Cubic InBTeF4 from first principles

InBTeF4 was derived from InBSeF4 (F-43m; itself a randomly generated crystal) by replacing Se by Te.

Method
We optimised the atoms and lattice with plane-wave PBE in VASP, keeping the symmetry. For comparison we relaxed it with the machine-learned potential SevenNet-l3i5, r2SCAN (our DFT code) and PBEsol (Quantum ESPRESSO).

Computing times, on virtual CPUs of a shared Intel Xeon (Granite Rapids) server
Method | k-points | One run
PBE (VASP) | 9×9×9 | not given
PBEsol (Quantum ESPRESSO) | 9×9×9 | 2.4 min on 1 CPU
r2SCAN (our DFT code) | 9×9×9 | not given
SevenNet-l3i5 | n/a | under 1 s on 1 CPU
One run is the wall time to compute the 7-atom cell from scratch, at fixed geometry with those k-points, plus any analysis of its bands, orbitals and charges, which differs between methods.

The density of states is a broadened average over interpolated bands, and can be 20% or more from the value at the Fermi level itself. The orbitals' densities at the program's own Fermi level add up to more than the PBE density of states. Two such values in three are over 10% too low, and some by half. A review of the runs doubts the density of states, as the average over energy may be centred away from the program's own Fermi level.

Structure
data_InBTeF4
_symmetry_space_group_name_H-M 'F-43m'
_symmetry_Int_Tables_number 216
_cell_length_a 7.703
_cell_length_b 7.703
_cell_length_c 7.703
_cell_angle_alpha 90
_cell_angle_beta 90
_cell_angle_gamma 90
loop_
_atom_site_label
_atom_site_fract_x
_atom_site_fract_y
_atom_site_fract_z
B1 0.25 0.25 0.75
F1 0.1437 0.1437 0.8563
Te1 0 0 0.5
In1 0.25 0.25 0.25

Properties
Formation energy (eV/atom): PBE gives −1.928, SevenNet-l3i5 gives −1.999, r2SCAN gives −2.117
Volume per atom (Å³): PBE gives 16.32, SevenNet-l3i5 gives 18.19, r2SCAN gives 15.40, PBEsol gives 15.11
Density of states at E_F (states/eV per atom): PBE gives 0.10, r2SCAN gives 0.06, PBEsol gives 0.08

It has no band gap in PBE, and the states at the Fermi level are mainly Te p and F p.

Stability
At 0 K, r2SCAN finds a vibration that is very soft or unstable.